Relaxed surfaces of Hg3Mn2Fe8 (P-4m2)

Miller indices refer to the conventional cell with roughly a = 2.9 Å, c = 22.9 Å. A slab's termination, or an adsorbate's site, needn't be the most stable one. Unless it was free, the lattice is the bulk crystal's, which may come from another functional.

A (205) slab (64 Fe, 24 Hg and 16 Mn atoms), relaxed in r2SCAN with the first 39 atoms held:
104
Lattice="2.9197 0 0 0 47.6448 0 0 0 25.348" pbc="T T F"
Fe 1.46 27.743 10.565
Fe 0 14.087 10.77
Hg 1.46 47.588 10.818
Fe 1.46 9.661 10.879
Fe 0 5.231 10.987
Fe 0 34.818 11.309
Mn 1.46 39.43 11.26
Hg 0 20.691 11.363
Fe 1.46 30.387 11.416
Mn 0 25.775 11.465
Fe 1.46 12.329 11.738
Fe 0 7.899 11.846
Hg 0 17.617 11.907
Fe 1.46 3.474 11.955
Hg 1.46 23.318 12.208
Fe 0 37.462 12.16
Fe 1.46 33.037 12.269
Fe 0 28.606 12.377
Mn 1.46 15.16 12.649
Fe 0 10.549 12.699
Fe 1.46 6.117 12.806
Hg 0 44.066 12.752
Mn 0 1.505 12.855
Fe 1.46 35.704 13.128
Fe 0 31.274 13.235
Fe 1.46 26.849 13.345
Hg 0 40.992 13.296
Fe 0 13.192 13.549
Hg 1.46 46.693 13.598
Fe 1.46 8.767 13.659
Fe 0 4.337 13.766
Mn 1.46 38.536 14.039
Hg 0 19.797 14.142
Fe 0 33.924 14.088
Mn 0 24.88 14.245
Fe 1.46 29.492 14.195
Fe 1.46 11.434 14.517
Fe 0 7.004 14.625
Hg 0 16.723 14.686
Hg 0 45.6 6.921
Hg 0 42.524 7.237
Fe 0 12.28 7.288
Mn 0 3.309 7.417
Fe 1.46 7.864 7.416
Hg 1.46 0.779 7.65
Fe 1.46 37.505 7.734
Fe 0 33.071 7.814
Fe 1.46 28.596 8.016
Fe 1.46 10.479 8.106
Fe 0 6.016 8.208
Fe 0 14.858 8.168
Hg 0 21.237 8.391
Mn 1.46 40.239 8.442
Fe 0 35.669 8.543
Hg 0 18.21 8.625
Fe 1.46 31.24 8.636
Mn 0 26.557 8.777
Fe 1.46 13.156 8.99
Hg 1.46 24.049 9.045
Fe 0 8.727 9.089
Fe 1.46 4.337 9.252
Fe 0 38.306 9.411
Fe 1.46 33.896 9.507
Fe 0 29.494 9.631
Fe 0 11.392 9.949
Mn 1.46 16.08 9.915
Hg 0 44.975 9.878
Fe 1.46 6.973 10.045
Mn 0 2.341 10.079
Fe 1.46 36.565 10.368
Hg 0 41.962 10.371
Fe 0 32.142 10.461
Fe 1.46 2.594 14.709
Fe 0 36.595 14.931
Fe 1.46 32.17 15.042
Hg 1.46 22.382 15.052
Fe 0 27.744 15.137
Mn 1.46 14.294 15.41
Fe 0 9.662 15.467
Mn 0 0.596 15.562
Fe 1.46 5.269 15.558
Fe 1.46 34.832 15.865
Hg 0 43.166 15.947
Fe 0 30.415 15.996
Fe 1.46 26 16.094
Fe 0 12.3 16.276
Hg 0 40.192 16.397
Fe 0 3.508 16.509
Fe 1.46 7.932 16.473
Mn 1.46 37.741 16.746
Hg 1.46 45.989 16.652
Fe 0 33.078 16.861
Mn 0 24.063 17.048
Fe 1.46 28.641 16.962
Fe 1.46 10.598 17.202
Fe 1.46 1.762 17.29
Fe 0 6.102 17.261
Hg 0 18.82 17.288
Fe 0 35.706 17.494
Fe 1.46 31.247 17.686
Hg 0 15.796 17.788
Fe 0 26.805 17.768
Mn 1.46 13.315 18.107
Hg 1.46 21.687 18.052

A (207) slab (64 Fe, 24 Hg and 16 Mn atoms, net moment 0.1 μB), relaxed in r2SCAN with the first 58 atoms held:
104
Lattice="2.9197 0 0 0 49.7456 0 0 0 28.9292" pbc="T T F"
Fe 0 33.38 11.519
Fe 0 5.353 11.698
Mn 1.46 16.234 11.798
Mn 0 26.914 11.807
Fe 1.46 37.795 11.907
Fe 1.46 9.768 12.087
Hg 1.46 24.39 12.271
Fe 1.46 31.503 12.274
Fe 1.46 3.498 12.464
Fe 0 14.177 12.472
Hg 0 46.147 12.468
Fe 0 35.918 12.662
Hg 0 43.031 12.665
Fe 0 7.908 12.85
Fe 0 29.626 13.029
Mn 0 1.442 13.138
Mn 1.46 40.507 13.129
Fe 1.46 12.322 13.238
Fe 1.46 34.041 13.418
Fe 1.46 6.03 13.605
Hg 1.46 48.663 13.602
Hg 0 20.674 13.799
Fe 1.46 27.771 13.795
Fe 0 38.45 13.803
Fe 0 10.446 13.993
Hg 0 17.559 13.996
Fe 0 32.181 14.181
Fe 0 4.153 14.36
Mn 1.46 15.034 14.46
Mn 0 25.715 14.469
Fe 1.46 36.595 14.569
Fe 1.46 8.568 14.748
Hg 1.46 23.19 14.933
Fe 1.46 30.303 14.936
Fe 1.46 2.299 15.126
Fe 0 12.978 15.134
Hg 0 44.947 15.13
Fe 0 34.719 15.324
Hg 0 41.832 15.327
Fe 0 6.708 15.512
Fe 0 28.426 15.691
Mn 0 0.242 15.8
Mn 1.46 39.307 15.791
Fe 1.46 11.123 15.9
Fe 1.46 32.841 16.079
Fe 1.46 4.83 16.267
Hg 1.46 47.463 16.264
Hg 0 19.475 16.461
Fe 1.46 26.572 16.457
Fe 0 37.251 16.465
Fe 0 9.246 16.655
Hg 0 16.359 16.658
Fe 0 30.981 16.843
Fe 0 2.954 17.022
Mn 1.46 13.835 17.122
Mn 0 24.515 17.131
Fe 1.46 35.396 17.231
Fe 1.46 7.368 17.41
Fe 1.46 6.122 7.318
Mn 0 4.043 7.823
Hg 1.46 1.589 7.917
Fe 1.46 8.526 8.388
Fe 1.46 30.271 8.649
Fe 0 6.619 9.1
Mn 0 28.195 9.187
Hg 1.46 25.737 9.399
Fe 1.46 11.011 9.524
Fe 1.46 32.729 9.718
Hg 0 47.468 9.713
Fe 1.46 4.759 9.833
Fe 0 9.127 10.2
Mn 0 2.716 10.411
Fe 0 30.824 10.411
Fe 1.46 13.548 10.69
Hg 1.46 0.277 10.83
Fe 1.46 35.249 10.837
Fe 1.46 7.25 10.997
Hg 0 18.688 10.997
Hg 0 21.802 10.971
Fe 1.46 28.963 11.181
Fe 0 11.654 11.341
Fe 1.46 29.097 17.589
Fe 0 11.788 17.758
Hg 1.46 22.051 17.835
Fe 0 33.504 17.932
Hg 0 43.573 18.022
Fe 0 5.503 18.091
Fe 0 27.203 18.24
Hg 0 40.536 18.176
Fe 1.46 9.928 18.518
Mn 1.46 38.077 18.494
Fe 1.46 31.629 18.728
Fe 0 36.018 19.082
Fe 0 8.029 19.208
Hg 0 18.059 19.341
Fe 0 29.746 19.404
Hg 0 15.042 19.627
Mn 1.46 12.597 19.74
Fe 1.46 34.15 19.821
Fe 0 10.512 20.268
Fe 0 32.238 20.535
Hg 0 39.158 20.994
Mn 1.46 36.719 21.099
Fe 0 34.643 21.603

A (100) slab (64 Fe, 24 Hg and 16 Mn atoms), relaxed in r2SCAN with the first 52 atoms held:
104
Lattice="2.9197 0 0 0 45.3532 0 0 0 24.499" pbc="T T F"
Hg 0 0 10.06
Hg 1.46 2.759 10.06
Fe 1.46 6.469 10.06
Fe 1.46 9.246 10.06
Fe 1.46 12.029 10.06
Fe 1.46 14.831 10.06
Mn 1.46 17.806 10.06
Hg 0 22.677 10.06
Hg 1.46 25.436 10.06
Fe 1.46 29.145 10.06
Fe 1.46 31.922 10.06
Fe 1.46 34.706 10.06
Fe 1.46 37.508 10.06
Mn 1.46 40.483 10.06
Mn 0 4.871 11.52
Fe 0 7.845 11.52
Fe 0 10.647 11.52
Fe 0 13.431 11.52
Fe 0 16.208 11.52
Hg 0 19.917 11.52
Mn 0 27.547 11.52
Fe 0 30.522 11.52
Fe 0 33.324 11.52
Fe 0 36.108 11.52
Fe 0 38.885 11.52
Hg 0 42.594 11.52
Hg 0 0 12.979
Hg 1.46 2.759 12.979
Fe 1.46 6.469 12.979
Fe 1.46 9.246 12.979
Fe 1.46 12.029 12.979
Fe 1.46 14.831 12.979
Mn 1.46 17.806 12.979
Hg 0 22.677 12.979
Hg 1.46 25.436 12.979
Fe 1.46 29.145 12.979
Fe 1.46 31.922 12.979
Fe 1.46 34.706 12.979
Fe 1.46 37.508 12.979
Mn 1.46 40.483 12.979
Mn 0 4.871 14.439
Fe 0 7.845 14.439
Fe 0 10.647 14.439
Fe 0 13.431 14.439
Fe 0 16.208 14.439
Hg 0 19.917 14.439
Mn 0 27.547 14.439
Fe 0 30.522 14.439
Fe 0 33.324 14.439
Fe 0 36.108 14.439
Fe 0 38.885 14.439
Hg 0 42.594 14.439
Hg 1.46 3.318 6.786
Hg 1.46 25.995 6.786
Hg 0 0.446 6.963
Hg 0 23.122 6.963
Fe 1.46 9.286 7.238
Fe 1.46 12.072 7.237
Fe 1.46 14.895 7.249
Mn 1.46 17.775 7.243
Fe 1.46 31.962 7.238
Fe 1.46 34.748 7.237
Fe 1.46 37.572 7.249
Mn 1.46 40.452 7.243
Fe 1.46 6.524 7.308
Fe 1.46 29.2 7.308
Hg 0 20.143 8.142
Hg 0 42.819 8.142
Mn 0 4.866 8.649
Fe 0 7.849 8.612
Fe 0 10.646 8.597
Fe 0 13.437 8.603
Fe 0 16.197 8.622
Mn 0 27.543 8.649
Fe 0 30.525 8.612
Fe 0 33.322 8.597
Fe 0 36.113 8.603
Fe 0 38.873 8.622
Fe 1.46 6.493 15.878
Fe 1.46 9.249 15.894
Fe 1.46 12.034 15.901
Fe 1.46 14.829 15.881
Mn 1.46 17.806 15.864
Fe 1.46 29.169 15.878
Fe 1.46 31.926 15.894
Fe 1.46 34.711 15.901
Fe 1.46 37.506 15.881
Mn 1.46 40.482 15.864
Hg 1.46 2.671 16.221
Hg 0 22.46 16.209
Hg 1.46 25.348 16.221
Hg 0 45.137 16.209
Fe 0 7.805 17.25
Fe 0 16.14 17.199
Fe 0 30.482 17.25
Fe 0 38.817 17.199
Mn 0 4.958 17.294
Fe 0 10.613 17.266
Fe 0 13.391 17.263
Mn 0 27.635 17.294
Fe 0 33.289 17.266
Fe 0 36.068 17.263
Hg 0 19.431 17.727
Hg 0 42.108 17.727

A (207) slab (64 Fe, 24 Hg and 16 Mn atoms, net moment 0.1 μB), relaxed in r2SCAN with the first 59 atoms held:
104
Lattice="2.9197 0 0 0 49.7456 0 0 0 28.9113" pbc="T T F"
Hg 1.46 24.39 11.596
Fe 1.46 31.503 11.599
Fe 1.46 3.498 11.789
Fe 0 14.177 11.798
Hg 0 46.147 11.794
Fe 0 35.918 11.988
Hg 0 43.031 11.991
Fe 0 7.908 12.175
Fe 0 29.626 12.355
Mn 0 1.442 12.464
Mn 1.46 40.507 12.455
Fe 1.46 12.322 12.563
Fe 1.46 34.041 12.743
Fe 1.46 6.03 12.93
Hg 1.46 48.663 12.927
Hg 0 20.674 13.125
Fe 1.46 27.771 13.12
Fe 0 38.45 13.129
Fe 0 10.446 13.319
Hg 0 17.559 13.322
Fe 0 32.181 13.506
Fe 0 4.153 13.686
Mn 1.46 15.034 13.786
Mn 0 25.715 13.795
Fe 1.46 36.595 13.894
Fe 1.46 8.568 14.074
Hg 1.46 23.19 14.258
Fe 1.46 30.303 14.261
Fe 1.46 2.299 14.451
Fe 0 12.978 14.46
Hg 0 44.947 14.456
Fe 0 34.719 14.65
Hg 0 41.832 14.653
Fe 0 6.708 14.837
Fe 0 28.426 15.017
Mn 0 0.242 15.126
Mn 1.46 39.307 15.117
Fe 1.46 11.123 15.225
Fe 1.46 32.841 15.405
Fe 1.46 4.83 15.592
Hg 1.46 47.463 15.589
Hg 0 19.475 15.787
Fe 1.46 26.572 15.782
Fe 0 37.251 15.791
Fe 0 9.246 15.981
Hg 0 16.359 15.984
Fe 0 30.981 16.168
Fe 0 2.954 16.348
Mn 1.46 13.835 16.447
Mn 0 24.515 16.457
Fe 1.46 35.396 16.556
Fe 1.46 7.368 16.736
Hg 1.46 21.99 16.92
Fe 1.46 29.103 16.923
Fe 1.46 1.099 17.113
Fe 0 11.778 17.122
Hg 0 43.748 17.118
Fe 0 33.519 17.312
Hg 0 40.632 17.315
Hg 1.46 1.672 7.238
Mn 0 4.128 7.173
Fe 1.46 30.284 7.968
Fe 0 6.588 8.457
Mn 0 28.207 8.503
Hg 1.46 25.747 8.7
Fe 1.46 32.731 9.044
Fe 1.46 4.812 9.148
Hg 0 47.488 9.072
Fe 0 9.085 9.591
Mn 0 2.753 9.749
Fe 0 30.825 9.734
Hg 1.46 0.314 10.138
Fe 1.46 35.253 10.178
Fe 1.46 7.262 10.297
Hg 0 21.893 10.303
Fe 1.46 28.964 10.503
Fe 0 11.602 10.73
Fe 0 33.381 10.843
Fe 0 5.366 11.059
Mn 0 26.906 11.104
Fe 1.46 9.784 11.42
Fe 1.46 37.813 11.351
Fe 0 5.496 17.495
Fe 0 27.209 17.563
Fe 1.46 9.919 17.847
Mn 1.46 38.133 17.794
Fe 1.46 31.642 18.068
Fe 1.46 3.68 18.18
Fe 0 36.069 18.402
Fe 0 8.033 18.614
Hg 0 18.09 18.687
Fe 0 29.77 18.733
Hg 0 15.06 18.851
Mn 1.46 12.594 19.129
Fe 1.46 34.204 19.173
Fe 1.46 6.212 19.317
Fe 0 10.517 19.743
Fe 0 32.295 19.865
Hg 0 39.271 20.178
Fe 1.46 8.737 20.44
Mn 1.46 36.816 20.406
Fe 0 34.741 20.939
Mn 1.46 11.197 21.719
Hg 0 13.639 21.664
